Relaxed point defects in SrY2O4 (Pnma)

Each is one defect in a periodic cell, named by the atoms that it adds and removes. Nearby atoms may have rearranged, and its site needn't be the most stable one. Unless it was free, the lattice is the bulk crystal's, which may come from another functional.

Rb in place of one Sr atom (O48RbSr11Y24, charge +1), loosely relaxed in r2SCAN:
84
Lattice="10.0724 0 0 0 10.2278 0 0 0 11.9203" pbc="T T T"
O 1.846 2.706 0.093
O 1.226 9.306 0.149
O 1.285 5.988 0.213
O 3.305 2.784 0.504
O 4.287 5.999 0.924
O 4.385 9.283 0.887
Y 9.331 5.971 1.291
Y 5.839 7.634 1.296
Y 9.33 9.377 1.302
Y 5.838 0.7 1.394
Y 9.162 2.558 1.388
Y 5.819 4.361 1.362
Sr 2.512 7.769 1.775
Rb 2.454 0.787 1.929
Sr 2.411 4.465 1.94
O 7.08 2.569 2.024
O 7.179 9.352 2.029
O 7.18 5.906 2.065
O 9.961 7.673 2.549
O 9.952 4.241 2.563
O 9.727 0.867 2.653
O 4.749 4.222 3.282
O 4.968 0.863 3.401
O 4.93 7.67 3.385
O 2.121 5.98 3.949
O 2.095 2.592 4.131
O 2.117 9.314 4.089
Sr 7.542 0.849 4.217
Sr 7.54 4.265 4.227
Sr 7.515 7.674 4.186
Y 0.757 0.843 4.636
Y 0.748 7.66 4.643
Y 4.258 2.549 4.668
Y 0.748 4.256 4.688
Y 4.261 5.975 4.654
Y 4.277 9.361 4.672
O 9.273 5.952 5.047
O 9.276 2.579 5.081
O 9.281 9.357 5.052
O 6.313 2.571 5.71
O 6.315 5.957 5.712
O 6.327 9.358 5.745
O 3.816 0.831 6.205
O 3.813 4.284 6.19
O 3.827 7.654 6.221
O 0.736 0.847 6.88
O 0.745 4.266 6.917
O 0.74 7.66 6.895
Y 5.846 0.837 7.262
Y 9.291 2.552 7.337
Y 5.839 4.271 7.261
Y 9.283 5.969 7.299
Y 5.834 7.664 7.308
Y 9.282 9.366 7.285
Sr 2.529 2.557 7.62
Sr 2.554 5.972 7.712
Sr 2.538 9.368 7.694
O 7.956 0.851 8.076
O 7.953 4.254 8.079
O 7.955 7.667 8.086
O 5.213 2.553 8.464
O 5.268 5.949 8.584
O 5.289 9.385 8.591
O 0.131 5.961 9.337
O 0.144 9.387 9.334
O 0.165 2.543 9.401
O 2.922 0.805 9.719
O 2.917 4.303 9.667
O 2.922 7.665 9.816
Sr 7.57 5.951 10.12
Sr 7.581 9.359 10.116
Sr 7.609 2.549 10.188
Y 4.241 2.553 10.379
Y 0.828 4.31 10.524
Y 0.838 0.788 10.552
Y 4.243 5.953 10.576
Y 0.778 7.666 10.575
Y 4.265 9.361 10.57
O 5.809 7.638 10.975
O 5.719 0.952 11.099
O 5.735 4.179 11.072
O 8.913 0.918 11.713
O 8.899 4.205 11.696
O 8.79 7.653 11.683

Rb in place of one Sr atom (O96RbSr23Y48, charge -1), relaxed in r2SCAN:
168
Lattice="-10.0724 -10.2278 0 10.0724 -10.2278 0 -10.0724 0 11.9203" pbc="T T T"
O 1.189 -17.816 0.178
O 1.269 -14.489 0.235
O -8.884 -11.163 0.178
O 1.272 -11.08 0.234
O 1.272 -7.671 0.234
O 1.269 -4.262 0.235
O -5.791 -14.484 0.923
O 4.281 -14.495 0.923
O -5.701 -11.162 0.883
O 4.272 -11.081 0.921
O 4.273 -7.67 0.921
O -5.702 -7.59 0.884
Y -0.79 -17.901 1.316
Y -4.267 -16.193 1.334
Y -0.77 -14.498 1.319
Y -4.235 -12.791 1.323
Y 5.806 -12.787 1.335
Y -0.776 -11.08 1.321
Y 5.804 -9.376 1.337
Y -0.776 -7.672 1.321
Y -4.235 -5.96 1.323
Y -0.77 -4.254 1.319
Y -0.79 -0.851 1.316
Y -4.305 -9.376 1.356
Sr 2.494 -16.256 1.779
Sr 2.489 -12.805 1.79
Sr -7.578 -12.723 1.779
Rb -7.583 -9.376 1.832
Sr 2.489 -9.375 1.788
Sr 2.49 -5.946 1.79
O -2.929 -17.889 2.073
O -2.894 -14.508 2.101
O -2.893 -11.077 2.08
O 7.144 -11.091 2.073
O -2.893 -7.675 2.08
O -2.895 -4.244 2.101
O -0.145 -16.206 2.582
O -0.144 -12.787 2.578
O -0.137 -9.376 2.574
O -0.144 -5.965 2.578
O -0.145 -2.547 2.582
O -10.403 -9.377 2.653
O -5.192 -16.191 3.385
O -5.168 -12.778 3.393
O 4.877 -9.376 3.381
O -5.167 -5.974 3.393
O -5.192 -2.56 3.385
O -5.066 -9.376 3.464
O -7.944 -14.497 3.886
O 2.128 -14.483 3.886
O 2.128 -11.08 3.879
O 2.128 -7.672 3.879
O -7.952 -11.133 4.056
O -7.952 -7.619 4.056
Sr -2.551 -16.196 4.178
Sr -2.549 -12.781 4.177
Sr -12.604 -9.375 4.161
Sr -2.551 -9.375 4.173
Sr -2.549 -5.97 4.177
Sr -2.551 -2.555 4.178
Y -5.816 -17.897 4.644
Y -5.813 -14.482 4.644
Y -9.311 -12.794 4.643
Y 0.772 -12.781 4.629
Y 4.257 -11.082 4.644
Y -9.306 -9.376 4.613
Y 0.772 -9.375 4.625
Y -9.311 -5.957 4.643
Y 0.772 -5.97 4.629
Y -5.813 -4.27 4.644
Y -5.797 -11.079 4.667
Y -5.797 -7.672 4.667
O -0.77 -14.469 5.047
O -0.752 -11.079 5.039
O -0.752 -7.672 5.039
O -0.769 -4.282 5.047
O -10.85 -11.099 5.062
O -10.851 -7.652 5.062
O -3.782 -17.899 5.724
O -3.768 -14.494 5.732
O -13.854 -11.08 5.724
O -3.768 -4.257 5.732
O -3.749 -11.092 5.756
O -3.749 -7.659 5.756
O -6.308 -16.195 6.197
O -6.281 -12.799 6.219
O -6.277 -9.375 6.224
O 3.763 -9.375 6.197
O -6.281 -5.952 6.219
O -6.308 -2.555 6.197
O -9.321 -16.195 6.888
O -9.321 -12.795 6.898
O 0.752 -12.783 6.888
O -9.327 -9.375 6.877
O 0.752 -9.375 6.876
O -9.321 -5.956 6.898
Y -4.265 -16.196 7.279
Y -10.853 -14.488 7.302
Y -0.781 -14.491 7.302
Y -4.257 -12.787 7.291
Y -10.851 -11.081 7.3
Y -0.781 -11.077 7.3
Y -14.332 -9.375 7.273
Y -4.255 -9.375 7.293
Y -10.851 -7.67 7.3
Y -0.781 -7.673 7.3
Y -4.257 -5.963 7.291
Y -4.265 -2.554 7.279
Sr -7.527 -14.49 7.747
Sr -7.529 -11.08 7.723
Sr -7.529 -7.67 7.723
Sr -7.527 -4.261 7.747
Sr -7.535 -17.901 7.755
Sr 2.538 -11.078 7.755
O -12.209 -12.781 8.045
O -12.206 -9.375 8.05
O -12.21 -5.969 8.045
O -2.126 -12.786 8.063
O -2.129 -9.375 8.056
O -2.126 -5.965 8.063
O -4.889 -17.902 8.534
O -4.892 -14.493 8.539
O -14.961 -11.076 8.534
O -4.882 -11.082 8.55
O -4.882 -7.669 8.55
O -4.892 -4.257 8.539
O -9.925 -17.914 9.332
O -9.941 -14.472 9.344
O -9.928 -11.079 9.349
O 0.148 -11.064 9.332
O -9.929 -7.671 9.349
O -9.941 -4.278 9.344
O -7.169 -16.191 9.825
O -7.172 -12.784 9.831
O -17.236 -9.375 9.846
O -7.169 -9.375 9.826
O -7.172 -5.966 9.831
O -7.169 -2.559 9.825
Sr -12.57 -14.487 10.14
Sr -12.562 -11.078 10.142
Sr -2.494 -11.08 10.142
Sr -12.562 -7.673 10.142
Sr -2.494 -7.671 10.142
Sr -12.57 -4.264 10.14
Y -9.284 -19.603 10.637
Y -9.312 -16.197 10.591
Y -5.816 -14.491 10.586
Y -9.298 -12.785 10.606
Y -15.872 -11.085 10.583
Y -5.82 -11.081 10.583
Y -9.294 -9.375 10.601
Y -15.872 -7.666 10.584
Y -5.82 -7.669 10.583
Y -9.298 -5.965 10.606
Y -5.816 -4.26 10.586
Y -9.312 -2.554 10.591
O -14.333 -12.81 10.973
O -4.296 -12.782 10.999
O -14.351 -9.375 11.001
O -4.29 -9.375 11.002
O -4.296 -5.969 10.999
O -14.333 -5.94 10.974
O -11.37 -16.176 11.682
O -11.342 -12.783 11.695
O -11.326 -9.376 11.682
O -1.274 -9.376 11.691
O -11.342 -5.969 11.695
O -11.37 -2.575 11.682
